Relaxed structures: Pm-3m NiAl(111) on P-3m1 CaZn2P2(0001)

1 cell of NiAl(111) on 1 of CaZn2P2(0001), with [01-1] along [11-20]; the film is strained by −0.9% and −0.9% in the plane and +0.6% along its normal. The learned potential PET-MAD placed the film on the substrate, for up to three pairs of terminations. DFT then relaxed up to 6 Å on each side of the interface, with the rest of the substrate held and the rest of the film rigid, and the same atoms of each slab alone.

The interface (7 Al, 4 Ca, 7 Ni, 8 P and 8 Zn atoms), relaxed in r2SCAN+rVV10:
34
Lattice="4.0037 0 0 -2.0019 3.4673 0 0 0 50.4" pbc="T T F"
Zn 2 1.157 6.654
P -0.003 2.312 7.01
Ca 4.003 0 8.922
P 2.002 1.155 10.693
Zn 0 2.312 11.389
Zn 2.002 1.156 13.197
P 0 2.312 13.902
Ca 0 0 15.688
P 2.002 1.156 17.475
Zn 0 2.312 18.179
Zn 2.002 1.156 19.987
P 0 2.312 20.692
Ca 0 0 22.478
P 2.002 1.156 24.265
Zn 0 2.312 24.97
Zn 2.002 1.156 26.777
P 0.001 2.311 27.479
Ca 0.002 0 29.264
P 2.005 1.156 31.024
Zn 0.005 2.311 31.978
Ni 2.01 1.155 33.209
Al -1.993 3.466 33.873
Ni 0.008 2.311 34.695
Al 2.013 1.154 35.588
Ni -1.987 3.464 36.385
Al 0.011 2.31 37.207
Ni 2.01 1.156 38.041
Al 0.009 0 38.868
Ni 0.009 2.312 39.705
Al 2.011 1.156 40.523
Ni -1.993 3.466 41.327
Al 0.009 2.31 42.253
Ni 2.011 1.156 42.954
Al -1.994 3.466 43.778

The strained slab of Pm-3m NiAl(111) alone (7 Al and 7 Ni atoms), relaxed in r2SCAN+rVV10:
14
Lattice="4.0037 0 0 -2.0019 3.4673 0 0 0 24" pbc="T T F"
Ni 2.013 1.156 6.773
Al 0.012 0 7.288
Ni 0.011 2.312 8.123
Al 2.016 1.155 9.043
Ni -1.986 3.466 9.819
Al 0.014 2.311 10.649
Ni 2.015 1.156 11.481
Al 0.013 0 12.309
Ni 0.013 2.312 13.146
Al 2.015 1.157 13.964
Ni -1.989 3.466 14.768
Al 0.012 2.311 15.694
Ni 2.014 1.157 16.395
Al -1.99 3.466 17.218

The interface (7 Al, 4 Ca, 7 Ni, 8 P and 8 Zn atoms), relaxed in r2SCAN+rVV10:
34
Lattice="4.0037 0 0 -2.0019 3.4673 0 0 0 50.4" pbc="T T F"
Zn 2 1.157 6.57
P -0.003 2.312 6.926
Ca 4.003 0 8.838
P 2.002 1.155 10.609
Zn 0 2.312 11.305
Zn 2.002 1.156 13.113
P 0 2.312 13.818
Ca 0 0 15.604
P 2.002 1.156 17.391
Zn 0 2.312 18.096
Zn 2.002 1.156 19.904
P 0 2.312 20.608
Ca 0 0 22.395
P 2.002 1.156 24.181
Zn 0 2.312 24.886
Zn 2.002 1.156 26.694
P 0 2.311 27.397
Ca -2 3.466 29.167
P 2.004 1.155 30.927
Zn 0.003 2.31 31.798
Al 2.005 1.155 33.349
Ni 0.007 2.308 34.27
Al -1.997 3.465 34.941
Ni 2.005 1.154 35.783
Al 0.004 2.309 36.678
Ni -1.995 3.463 37.457
Al 2.009 1.151 38.306
Ni 0.006 2.308 39.131
Al -1.998 3.463 39.981
Ni 2.005 1.151 40.78
Al 0.004 2.308 41.579
Ni -1.996 3.464 42.48
Al 2.007 1.152 43.324
Ni 0.006 2.307 43.848

The strained slab of Pm-3m NiAl(111) alone (7 Al and 7 Ni atoms), relaxed in r2SCAN+rVV10:
14
Lattice="4.0037 0 0 -2.0019 3.4673 0 0 0 24" pbc="T T F"
Al 2.005 1.154 6.763
Ni 0.005 2.309 7.619
Al -1.998 3.465 8.282
Ni 2.005 1.154 9.197
Al 0.005 2.308 10.031
Ni -1.993 3.462 10.829
Al 2.011 1.15 11.679
Ni 0.01 2.306 12.501
Al -1.994 3.461 13.351
Ni 2.009 1.148 14.15
Al 0.008 2.305 14.95
Ni -1.993 3.461 15.85
Al 2.01 1.149 16.694
Ni 0.01 2.304 17.218
